Relaxed structures from a DFT study of SiH2(NMe2)2 adsorbed on hydroxylated α-Al2O3(0001), with 15.3 bridging OH per nm²

They can include metastable forms and reference structures, such as a clean host or a free molecule. Learned potentials proposed many of the starting structures, and made any amorphous part.

The free adsorbate (C4H14N2Si), relaxed in r2SCAN+rVV10:
21
C4H14N2Si
Si -0.696 0.202 -0.842
H -1.856 -0.649 -1.236
H -0.627 1.369 -1.768
C 0.605 -2.147 -1.594
N 0.623 -0.888 -0.883
C 1.952 -0.476 -0.479
H -0.419 -2.424 -1.848
H 1.187 -2.106 -2.525
H 1.031 -2.947 -0.976
H 2.619 -0.333 -1.341
H 1.902 0.462 0.076
H 2.411 -1.23 0.173
C -0.767 0.132 1.913
N -0.771 0.931 0.705
C -1.154 2.307 0.928
H -1.761 0.085 2.38
H -0.443 -0.885 1.69
H -0.074 0.552 2.654
H -1.112 2.868 -0.005
H -0.476 2.786 1.646
H -2.173 2.393 1.331

A slab (Al49C4H35N2O84Si), relaxed in r2SCAN+rVV10 with the first 35 atoms held:
175
Lattice="12.5758 0 0 -6.2879 10.891 0 0 0 28" pbc="T T F"
Al 0.001 0 5
Al 8.085 1.556 5
Al 3.594 3.112 5
Al -0.897 4.668 5
Al 7.187 6.224 5
Al 2.696 7.78 5
Al -1.796 9.335 5
O 11.002 0.59 5.137
O 1.299 1.069 5.137
O 3.871 1.453 5.137
O 6.511 2.146 5.137
O 9.383 2.625 5.137
O -0.621 3.009 5.137
O 2.019 3.702 5.137
O 4.892 4.181 5.137
O 7.464 4.565 5.137
O -2.472 5.258 5.137
O 0.401 5.737 5.137
O 2.972 6.121 5.137
O 5.612 6.814 5.137
O -4.091 7.293 5.137
O -1.519 7.677 5.137
O 1.121 8.369 5.137
O 3.994 8.848 5.137
O 6.565 9.233 5.137
O -3.37 9.925 5.137
O -0.498 10.404 5.137
O 2.074 10.789 5.137
Al 5.391 1.038 6.002
Al 0.899 2.594 6.002
Al 8.984 4.149 6.002
Al 4.492 5.705 6.002
Al 0.001 7.261 6.002
Al -4.49 8.817 6.002
Al 3.594 10.373 6.002
Al 2.696 0.519 6.28
Al 10.779 2.075 6.281
Al 6.289 3.631 6.281
Al 1.797 5.187 6.28
Al -2.694 6.743 6.281
Al 5.39 8.299 6.281
Al 0.898 9.854 6.281
O 4.274 0.066 7.279
O 6.789 0.559 7.278
O 9.597 0.933 7.28
O -0.217 1.622 7.28
O 2.297 2.115 7.277
O 5.107 2.489 7.279
O 7.869 3.177 7.282
O 10.382 3.671 7.279
O 0.615 4.044 7.279
O 3.378 4.732 7.28
O 5.891 5.227 7.279
O 8.7 5.6 7.28
O -1.115 6.288 7.279
O 1.399 6.782 7.278
O 4.209 7.157 7.278
O 6.97 7.845 7.282
O -3.093 8.339 7.278
O -0.283 8.711 7.278
O 2.478 9.4 7.281
O 4.992 9.894 7.279
O -4.776 10.268 7.278
Al 0.001 -0.001 8.147
Al 3.596 3.11 8.149
Al 2.695 7.777 8.15
Al 8.084 1.554 8.153
Al -0.898 4.667 8.152
Al 7.19 6.223 8.151
Al -1.795 9.334 8.153
Al 5.388 1.036 8.612
Al 0.895 2.595 8.61
Al 8.982 4.151 8.613
Al 4.491 5.706 8.609
Al -0.004 7.263 8.612
Al -4.492 8.816 8.611
Al 3.586 10.374 8.613
O 8.357 0.118 9.469
O 11.183 0.479 9.468
O 1.112 0.968 9.464
O 3.869 1.677 9.464
O 6.694 2.035 9.467
O 9.195 2.52 9.469
O -0.623 3.233 9.464
O 2.204 3.588 9.467
O 4.706 4.077 9.466
O 7.463 4.788 9.466
O -2.289 5.146 9.473
O 0.214 5.632 9.464
O 2.974 6.344 9.46
O 5.796 6.701 9.469
O 8.298 7.186 9.467
O -1.526 7.896 9.458
O 1.305 8.255 9.47
O 3.808 8.745 9.466
O 6.566 9.457 9.466
O -3.192 9.815 9.468
O -0.689 10.297 9.46
Al 2.697 0.515 10.384
Al 10.778 2.076 10.386
Al 6.29 3.628 10.386
Al 1.8 5.185 10.376
Al -2.692 6.744 10.399
Al 5.391 8.297 10.383
Al 0.886 9.846 10.402
Al 12.55 0.023 10.714
Al 8.06 1.571 10.725
Al 3.572 3.131 10.72
Al -0.917 4.691 10.723
Al 7.166 6.243 10.721
Al 2.674 7.801 10.719
Al -1.817 9.347 10.724
O 6.92 0.448 11.596
H 4.83 0.583 11.649
O 9.602 1.099 11.573
O -0.423 1.543 11.628
O 2.457 1.997 11.621
H 0.326 2.164 11.643
O 5.112 2.66 11.572
O 7.662 3.095 11.633
O -2.041 3.556 11.616
O 0.626 4.205 11.564
O 3.174 4.653 11.627
O 6.043 5.112 11.615
H 3.931 5.264 11.644
O 8.704 5.765 11.577
O -1.316 6.207 11.634
O 1.561 6.655 11.607
O 4.216 7.323 11.569
O 6.768 7.769 11.628
O -2.946 8.22 11.6
H 7.525 8.38 11.636
O -0.281 8.886 11.566
O 2.277 9.32 11.635
O 5.144 9.778 11.612
H 3.026 9.94 11.645
O -4.78 10.454 11.587
O -2.222 10.872 11.629
H 8.416 3.709 11.653
H -0.586 6.849 11.651
H 7.244 0.156 12.45
H 2.898 1.702 12.422
H -1.631 3.262 12.433
H 6.456 4.819 12.43
H 1.992 6.334 12.402
H 5.564 9.49 12.426
H -4.672 10.856 12.449
H 9.762 1.375 12.475
H 5.27 2.941 12.472
H 0.799 4.468 12.467
H 8.883 6.064 12.468
H 4.384 7.597 12.47
H -2.601 8.026 12.483
H -0.173 9.134 12.5
H 8.044 7.809 13.879
H 1.659 8.022 13.874
H 0.115 7.188 13.999
H -4.071 9.495 14.003
H 1.863 10.293 14.163
N 0.07 9.245 14.432
H -2.8 6.055 14.492
C 0.744 7.947 14.467
C -4 8.532 14.505
N -2.595 8.15 14.648
H 6.785 0.398 14.719
C 0.986 10.317 14.82
H -2.052 10.699 14.832
C -2.47 6.811 15.214
Si -1.495 9.372 15.179
H -1.435 6.586 15.466
H 1.005 7.633 15.49
H -4.515 8.588 15.475
H 1.344 10.218 15.856
H -3.073 6.698 16.127
H -1.311 9.28 16.666

A slab (Al49C4H35N2O84Si), relaxed in r2SCAN+rVV10 with the first 35 atoms held:
175
Lattice="12.5758 0 0 -6.2879 10.891 0 0 0 28" pbc="T T F"
Al 0.001 0 5
Al 8.085 1.556 5
Al 3.594 3.112 5
Al -0.897 4.668 5
Al 7.187 6.224 5
Al 2.696 7.78 5
Al -1.796 9.335 5
O 11.002 0.59 5.137
O 1.299 1.069 5.137
O 3.871 1.453 5.137
O 6.511 2.146 5.137
O 9.383 2.625 5.137
O -0.621 3.009 5.137
O 2.019 3.702 5.137
O 4.892 4.181 5.137
O 7.464 4.565 5.137
O -2.472 5.258 5.137
O 0.401 5.737 5.137
O 2.972 6.121 5.137
O 5.612 6.814 5.137
O -4.091 7.293 5.137
O -1.519 7.677 5.137
O 1.121 8.369 5.137
O 3.994 8.848 5.137
O 6.565 9.233 5.137
O -3.37 9.925 5.137
O -0.498 10.404 5.137
O 2.074 10.789 5.137
Al 5.391 1.038 6.002
Al 0.899 2.594 6.002
Al 8.984 4.149 6.002
Al 4.492 5.705 6.002
Al 0.001 7.261 6.002
Al -4.49 8.817 6.002
Al 3.594 10.373 6.002
Al 2.696 0.519 6.281
Al 10.78 2.075 6.281
Al 6.289 3.631 6.281
Al 1.797 5.187 6.281
Al -2.694 6.743 6.281
Al 5.39 8.299 6.281
Al 0.899 9.854 6.281
O 4.275 0.066 7.281
O 6.789 0.559 7.278
O 9.598 0.933 7.279
O -0.216 1.621 7.281
O 2.297 2.115 7.277
O 5.106 2.489 7.279
O 7.869 3.177 7.28
O 10.382 3.671 7.278
O 0.615 4.044 7.277
O 3.377 4.733 7.28
O 5.891 5.227 7.279
O 8.7 5.601 7.279
O -1.116 6.29 7.279
O 1.399 6.783 7.278
O 4.208 7.156 7.28
O 6.97 7.845 7.281
O -3.092 8.339 7.279
O -0.284 8.713 7.279
O 2.479 9.4 7.281
O 4.992 9.894 7.279
O -4.775 10.268 7.279
Al 8.086 1.554 8.15
Al 3.593 3.11 8.151
Al -0.896 4.667 8.151
Al 7.188 6.222 8.15
Al 2.696 7.778 8.152
Al -1.795 9.335 8.15
Al -6.286 10.89 8.152
Al 5.387 1.039 8.611
Al 0.897 2.594 8.611
Al 8.982 4.15 8.611
Al 4.487 5.706 8.612
Al -0.002 7.262 8.61
Al -4.494 8.819 8.612
Al 3.591 10.373 8.612
O 8.361 0.12 9.464
O 11.186 0.478 9.47
O 1.112 0.964 9.467
O 3.868 1.677 9.463
O 6.697 2.033 9.466
O 9.196 2.519 9.464
O -0.622 3.231 9.462
O 2.203 3.589 9.466
O 4.707 4.075 9.465
O 7.464 4.789 9.463
O -2.289 5.145 9.47
O 0.21 5.631 9.459
O 2.969 6.344 9.464
O 5.795 6.701 9.47
O 8.298 7.189 9.467
O -1.52 7.901 9.465
O 1.303 8.258 9.468
O 3.806 8.745 9.468
O 6.564 9.456 9.466
O -3.187 9.814 9.469
O -0.684 10.301 9.467
Al 2.696 0.52 10.39
Al 10.78 2.075 10.382
Al 6.291 3.629 10.382
Al 1.789 5.181 10.392
Al -2.693 6.74 10.385
Al 5.39 8.298 10.387
Al 0.9 9.851 10.386
Al 12.554 0.024 10.725
Al 8.064 1.575 10.72
Al 3.573 3.134 10.721
Al -0.913 4.684 10.723
Al 7.164 6.244 10.721
Al 2.67 7.794 10.724
Al -1.82 9.357 10.72
O 6.943 0.442 11.615
H 4.817 0.605 11.647
O 9.605 1.098 11.567
O -0.422 1.548 11.631
O 2.445 2.005 11.604
O 5.117 2.65 11.559
O 7.663 3.095 11.629
O -2.047 3.553 11.605
O 0.62 4.229 11.582
O 3.173 4.659 11.617
O 6.046 5.107 11.609
H 3.914 5.288 11.629
O 8.705 5.77 11.574
O -1.319 6.214 11.625
O 1.536 6.669 11.594
H -0.558 6.821 11.629
O 4.213 7.325 11.573
O 6.764 7.765 11.631
O -2.944 8.223 11.611
H 7.517 8.38 11.65
O -0.281 8.884 11.577
O 2.273 9.318 11.632
O 5.145 9.779 11.616
H 3.026 9.933 11.649
O -4.769 10.437 11.571
O -2.22 10.877 11.629
H 0.328 2.168 11.653
H 8.418 3.708 11.654
H 7.357 0.152 12.432
H -1.634 3.255 12.419
H 6.453 4.81 12.426
H -2.538 7.939 12.433
H 5.555 9.49 12.434
H 9.772 1.364 12.471
H 2.81 1.741 12.452
H 5.325 2.849 12.471
H 0.78 4.539 12.485
H 8.851 6.064 12.473
H 1.845 6.362 12.45
H 4.356 7.624 12.47
H -0.126 9.188 12.471
H -4.598 10.699 12.476
H 4.272 4.436 13.71
H -1.248 4.915 13.821
H -0.077 7.031 13.953
H 4.786 6.073 14.068
H -0.431 3.418 14.325
C 4.547 5.104 14.525
N 0.732 5.167 14.47
H 2.222 3.059 14.629
C -0.559 4.482 14.552
C 0.576 6.598 14.717
H 1.545 7.099 14.659
H 5.461 4.736 15.014
Si 2.001 4.341 15.342
N 3.459 5.208 15.475
H -1.012 4.565 15.552
H 0.137 6.808 15.706
H 3.823 7.176 16.162
C 3.711 6.152 16.544
H 1.516 4.092 16.734
H 4.632 5.897 17.083
H 2.89 6.147 17.263

A slab (Al49C4H35N2O84Si), relaxed in r2SCAN+rVV10 with the first 35 atoms held:
175
Lattice="12.5758 0 0 -6.2879 10.891 0 0 0 28" pbc="T T F"
Al 0.001 0 5
Al 8.085 1.556 5
Al 3.594 3.112 5
Al -0.897 4.668 5
Al 7.187 6.224 5
Al 2.696 7.78 5
Al -1.796 9.335 5
O 11.002 0.59 5.137
O 1.299 1.069 5.137
O 3.871 1.453 5.137
O 6.511 2.146 5.137
O 9.383 2.625 5.137
O -0.621 3.009 5.137
O 2.019 3.702 5.137
O 4.892 4.181 5.137
O 7.464 4.565 5.137
O -2.472 5.258 5.137
O 0.401 5.737 5.137
O 2.972 6.121 5.137
O 5.612 6.814 5.137
O -4.091 7.293 5.137
O -1.519 7.677 5.137
O 1.121 8.369 5.137
O 3.994 8.848 5.137
O 6.565 9.233 5.137
O -3.37 9.925 5.137
O -0.498 10.404 5.137
O 2.074 10.789 5.137
Al 5.391 1.038 6.002
Al 0.899 2.594 6.002
Al 8.984 4.149 6.002
Al 4.492 5.705 6.002
Al 0.001 7.261 6.002
Al -4.49 8.817 6.002
Al 3.594 10.373 6.002
Al 2.695 0.52 6.28
Al 10.779 2.075 6.28
Al 6.289 3.631 6.282
Al 1.798 5.187 6.281
Al -2.695 6.741 6.282
Al 5.39 8.297 6.282
Al 0.901 9.854 6.28
O 4.277 0.064 7.279
O 6.787 0.556 7.279
O 9.597 0.932 7.278
O -0.219 1.622 7.277
O 2.297 2.114 7.278
O 5.104 2.486 7.281
O 7.87 3.177 7.278
O 10.382 3.672 7.277
O 0.613 4.045 7.278
O 3.377 4.732 7.279
O 5.891 5.225 7.279
O 8.7 5.602 7.279
O -1.114 6.29 7.28
O 1.399 6.783 7.279
O 4.209 7.155 7.279
O 6.972 7.845 7.28
O -3.092 8.343 7.283
O -0.281 8.715 7.28
O 2.479 9.399 7.281
O 4.991 9.893 7.276
O -4.772 10.268 7.284
Al -1.79 9.337 8.141
Al 6.282 10.889 8.149
Al 8.086 1.554 8.15
Al 3.592 3.112 8.156
Al -0.899 4.668 8.152
Al 7.188 6.223 8.154
Al 2.7 7.776 8.154
Al 5.393 1.041 8.608
Al 0.891 2.602 8.605
Al 8.98 4.148 8.612
Al 4.49 5.7 8.615
Al 0.004 7.258 8.612
Al -4.493 8.82 8.616
Al 3.587 10.371 8.614
O 1.092 0.964 9.447
O 8.359 0.117 9.465
O 11.181 0.473 9.47
O 3.864 1.652 9.466
O 6.704 2.035 9.454
O 9.202 2.518 9.464
O -0.623 3.234 9.463
O 2.205 3.587 9.462
O 4.702 4.064 9.465
O 7.464 4.789 9.464
O -2.287 5.144 9.466
O 0.216 5.63 9.466
O 2.972 6.342 9.464
O 5.798 6.698 9.467
O 8.301 7.19 9.467
O -1.524 7.897 9.452
O 1.304 8.256 9.473
O 3.809 8.741 9.467
O 6.56 9.454 9.459
O -3.17 9.834 9.487
O -0.692 10.306 9.486
Al 2.647 0.544 10.347
Al 10.783 2.073 10.388
Al 6.293 3.628 10.391
Al 1.803 5.181 10.39
Al -2.695 6.732 10.389
Al 5.393 8.293 10.388
Al 0.909 9.845 10.41
Al 12.549 0.015 10.728
Al 8.071 1.575 10.717
Al 3.573 3.123 10.739
Al -0.916 4.688 10.723
Al 7.164 6.237 10.729
Al 2.676 7.797 10.728
Al -1.798 9.319 10.697
O 5.129 2.654 11.523
O -4.743 10.444 11.524
O 6.927 0.451 11.584
H 4.945 0.602 11.573
O 9.607 1.097 11.567
O -0.419 1.542 11.621
O 2.447 1.978 11.564
H 0.338 2.154 11.634
O 7.665 3.091 11.626
O -2.043 3.556 11.609
O 0.622 4.21 11.573
O 3.167 4.647 11.629
O 6.031 5.111 11.598
O 8.709 5.768 11.568
O -1.322 6.21 11.623
O 1.551 6.663 11.611
O 4.219 7.322 11.569
O 6.769 7.765 11.627
O -2.946 8.232 11.586
H 7.531 8.368 11.628
O -0.276 8.875 11.573
O 2.279 9.32 11.63
O 5.151 9.774 11.619
H 8.417 3.707 11.657
H 3.931 5.248 11.66
H -0.576 6.833 11.659
H 3.026 9.941 11.658
O -2.096 10.883 11.761
H -1.654 3.272 12.439
H 6.354 4.806 12.448
H 1.939 6.386 12.444
H 5.539 9.489 12.449
H 7.213 0.204 12.467
H 9.765 1.345 12.477
H 2.62 1.74 12.495
H 5.344 2.569 12.452
H 0.781 4.485 12.475
H 8.886 5.997 12.479
H 4.385 7.574 12.477
H -2.612 7.986 12.452
H -0.25 9.159 12.497
H -4.514 10.478 12.456
H 5.205 1.079 13.619
H -3.247 9.863 13.593
Si 4.129 0.017 13.676
H 0.864 1.489 14.232
H 2.699 3.306 14.233
N 2.965 1.204 14.307
H -0.769 7.644 14.31
H 1.079 9.465 14.385
N -1.025 9.751 14.385
H 4.362 2.758 14.485
H -4.89 10.715 14.532
H 6.811 0.252 14.606
H -2.435 8.214 14.56
C 1.618 0.873 14.741
C 3.32 2.548 14.731
C -1.388 8.41 14.801
C 0.307 10.1 14.846
H 1.5 1.026 15.822
H 3.196 2.67 15.815
H -1.271 8.279 15.885
H 0.399 9.985 15.935

A slab (Al49C4H35N2O84Si), relaxed in r2SCAN+rVV10 with the first 35 atoms held:
175
Lattice="12.5758 0 0 -6.2879 10.891 0 0 0 28" pbc="T T F"
Al 0.001 0 5
Al 8.085 1.556 5
Al 3.594 3.112 5
Al -0.897 4.668 5
Al 7.187 6.224 5
Al 2.696 7.78 5
Al -1.796 9.335 5
O 11.002 0.59 5.137
O 1.299 1.069 5.137
O 3.871 1.453 5.137
O 6.511 2.146 5.137
O 9.383 2.625 5.137
O -0.621 3.009 5.137
O 2.019 3.702 5.137
O 4.892 4.181 5.137
O 7.464 4.565 5.137
O -2.472 5.258 5.137
O 0.401 5.737 5.137
O 2.972 6.121 5.137
O 5.612 6.814 5.137
O -4.091 7.293 5.137
O -1.519 7.677 5.137
O 1.121 8.369 5.137
O 3.994 8.848 5.137
O 6.565 9.233 5.137
O -3.37 9.925 5.137
O -0.498 10.404 5.137
O 2.074 10.789 5.137
Al 5.391 1.038 6.002
Al 0.899 2.594 6.002
Al 8.984 4.149 6.002
Al 4.492 5.705 6.002
Al 0.001 7.261 6.002
Al -4.49 8.817 6.002
Al 3.594 10.373 6.002
Al 2.696 0.519 6.28
Al 10.78 2.075 6.281
Al 6.289 3.631 6.281
Al 1.797 5.187 6.281
Al -2.694 6.742 6.281
Al 5.39 8.298 6.281
Al 0.899 9.854 6.281
O 4.275 0.065 7.281
O 6.789 0.559 7.279
O 9.598 0.933 7.279
O -0.216 1.62 7.28
O 2.298 2.114 7.277
O 5.107 2.489 7.279
O 7.868 3.177 7.281
O 10.381 3.671 7.278
O 0.614 4.044 7.278
O 3.377 4.733 7.279
O 5.891 5.227 7.278
O 8.699 5.601 7.28
O -1.116 6.289 7.28
O 1.398 6.783 7.278
O 4.208 7.157 7.28
O 6.97 7.845 7.281
O -3.092 8.339 7.279
O -0.283 8.712 7.279
O 2.479 9.4 7.281
O 4.992 9.894 7.279
O -4.775 10.268 7.28
Al 3.594 3.11 8.148
Al 8.086 1.555 8.151
Al -0.898 4.666 8.153
Al 7.187 6.222 8.151
Al 2.696 7.777 8.153
Al -1.795 9.334 8.151
Al -6.287 10.89 8.151
Al 5.388 1.038 8.611
Al 0.896 2.595 8.611
Al 8.981 4.151 8.612
Al 4.488 5.706 8.612
Al -0.003 7.261 8.611
Al -4.494 8.817 8.612
Al 3.59 10.372 8.612
O 8.36 0.12 9.464
O 11.185 0.477 9.468
O 1.112 0.966 9.468
O 3.87 1.675 9.463
O 6.694 2.033 9.469
O 9.195 2.52 9.465
O -0.627 3.23 9.457
O 2.208 3.587 9.461
O 4.708 4.076 9.464
O 7.462 4.789 9.465
O -2.288 5.144 9.471
O 0.211 5.631 9.463
O 2.968 6.343 9.462
O 5.796 6.701 9.469
O 8.299 7.188 9.467
O -1.521 7.9 9.465
O 1.303 8.257 9.469
O 3.806 8.743 9.468
O 6.564 9.457 9.465
O -3.187 9.813 9.47
O -0.684 10.3 9.467
Al 2.696 0.519 10.385
Al 10.779 2.074 10.381
Al 6.29 3.63 10.387
Al 1.79 5.181 10.388
Al -2.692 6.738 10.386
Al 5.389 8.297 10.388
Al 0.9 9.851 10.386
Al 12.553 0.021 10.722
Al 8.062 1.576 10.722
Al 3.573 3.132 10.715
Al -0.909 4.685 10.73
Al 7.164 6.244 10.722
Al 2.671 7.795 10.726
Al -1.819 9.355 10.722
O 6.94 0.442 11.613
H 4.825 0.599 11.648
O 9.604 1.1 11.568
O -0.422 1.546 11.626
O 2.456 2.001 11.62
H 0.325 2.169 11.632
O 5.112 2.656 11.568
O 7.663 3.098 11.629
O -2.047 3.557 11.609
H 8.416 3.713 11.649
O 0.631 4.21 11.551
O 3.177 4.658 11.617
O 6.041 5.111 11.614
H 3.925 5.279 11.63
O 8.704 5.768 11.572
O -1.321 6.21 11.629
O 1.541 6.668 11.604
O 4.216 7.32 11.563
O 6.764 7.766 11.63
O -2.942 8.222 11.613
O -0.279 8.881 11.573
O 2.272 9.319 11.631
O 5.142 9.78 11.612
H 3.028 9.93 11.65
O -4.768 10.438 11.57
O -2.218 10.878 11.63
H -0.56 6.816 11.651
H 7.517 8.38 11.651
H 7.348 0.154 12.433
H 2.895 1.701 12.421
H -1.653 3.266 12.434
H 6.443 4.822 12.436
H 1.9 6.365 12.441
H -2.532 7.932 12.431
H 5.54 9.484 12.434
H 9.769 1.366 12.471
H 5.266 2.928 12.473
H 0.88 4.339 12.482
H 8.86 6.049 12.473
H 4.383 7.546 12.478
H -0.118 9.163 12.472
H -4.603 10.711 12.472
H -0.27 2.88 14.028
H 3.564 3.462 14.138
H -0.66 5.381 14.053
H 3.161 5.975 14.147
H 1.341 2.291 14.392
N 1.167 4.383 14.381
H 0.678 6.425 14.517
C 0.614 3.063 14.648
Si 2.857 4.634 14.701
C 0.222 5.449 14.699
H 0.321 2.939 15.701
H -0.107 5.41 15.748
N 3.375 4.704 16.339
H 3.811 2.659 16.455
H 3.026 6.76 16.524
C 3.637 3.51 17.116
C 3.183 5.884 17.155
H 4.53 3.642 17.739
H 2.803 3.255 17.786
H 2.319 5.792 17.829
H 4.066 6.072 17.779

The free adsorbate (C4H14N2Si), relaxed in r2SCAN+rVV10:
21
C4H14N2Si
Si -0.027 0.411 1.022
H 0.363 -0.318 2.265
H -0.455 1.79 1.398
C -1.818 -0.296 -0.952
N -1.223 -0.601 0.333
C -1.948 -1.608 1.076
H -1.216 0.445 -1.479
H -1.871 -1.195 -1.579
H -2.839 0.097 -0.85
H -2.009 -2.543 0.504
H -1.444 -1.82 2.019
H -2.976 -1.294 1.303
C 1.863 -0.412 -0.812
N 1.214 0.686 -0.125
C 1.926 1.939 -0.249
H 2.871 -0.607 -0.417
H 1.272 -1.322 -0.708
H 1.965 -0.194 -1.882
H 1.381 2.735 0.259
H 2.035 2.219 -1.305
H 2.935 1.887 0.183
